Relaxed structures from a DFT study of gaseous InCl3(NMe3); name: trichloro(trimethylamine)indium

They can include metastable forms and fragments. An ion may have rearranged or come apart. Learned potentials proposed many of the starting structures.

The neutral form of InCl3(NMe3) (3 C, 3 Cl, 9 H, 1 In and 1 N atoms, singlet), relaxed in ωB97X-D3(BJ):
17
pbc="F F F"
In 0.748 1.796 -0.574
Cl 0.525 1.615 -2.882
Cl -0.728 3.225 0.515
Cl 2.9 1.636 0.292
C -1.477 -0.281 -0.408
N -0.08 -0.191 0.062
C -0.019 -0.268 1.535
C 0.746 -1.251 -0.55
H -2.061 0.537 0.034
H -1.497 -0.185 -1.502
H -1.918 -1.249 -0.115
H -0.419 -1.236 1.885
H -0.612 0.551 1.966
H 1.025 -0.163 1.861
H 1.786 -1.14 -0.213
H 0.713 -1.15 -1.644
H 0.368 -2.246 -0.261

The cation of InCl3(NMe3) (3 C, 3 Cl, 9 H, 1 In and 1 N atoms, charge +1, doublet), relaxed in ωB97X-D3(BJ):
17
pbc="F F F"
In -0.212 2.95 2.021
Cl -0.721 4.57 3.5
Cl -1.338 0.936 1.849
Cl 1.465 2.959 0.45
C 1.362 -0.85 0.02
N 0.049 -0.86 -0.579
C -0.307 0.147 -1.55
C -0.877 -1.921 -0.262
H 2.104 -1.092 -0.764
H 1.579 0.165 0.387
H 1.418 -1.588 0.829
H 0.435 0.954 -1.55
H -1.307 0.537 -1.306
H -0.356 -0.331 -2.546
H -1.794 -1.819 -0.853
H -1.111 -1.869 0.816
H -0.391 -2.891 -0.461

The anion of InCl3(NMe3) (3 C, 3 Cl, 9 H, 1 In and 1 N atoms, charge -1, doublet), relaxed in ωB97X-D3(BJ):
17
pbc="F F F"
In -2.168 -0.734 -0.203
Cl -1.124 -2.97 -0.813
Cl -2.38 1.072 -1.98
Cl -2.379 -0.1 2.249
C 0.118 1.461 0.401
N 0.136 0.046 0.012
C 0.81 -0.117 -1.281
C 0.811 -0.754 1.041
H 1.152 1.848 0.505
H -0.412 1.565 1.357
H -0.417 2.038 -0.365
H 1.862 0.229 -1.217
H 0.788 -1.177 -1.567
H 0.275 0.467 -2.042
H 0.792 -1.811 0.745
H 1.862 -0.421 1.164
H 0.275 -0.643 1.993
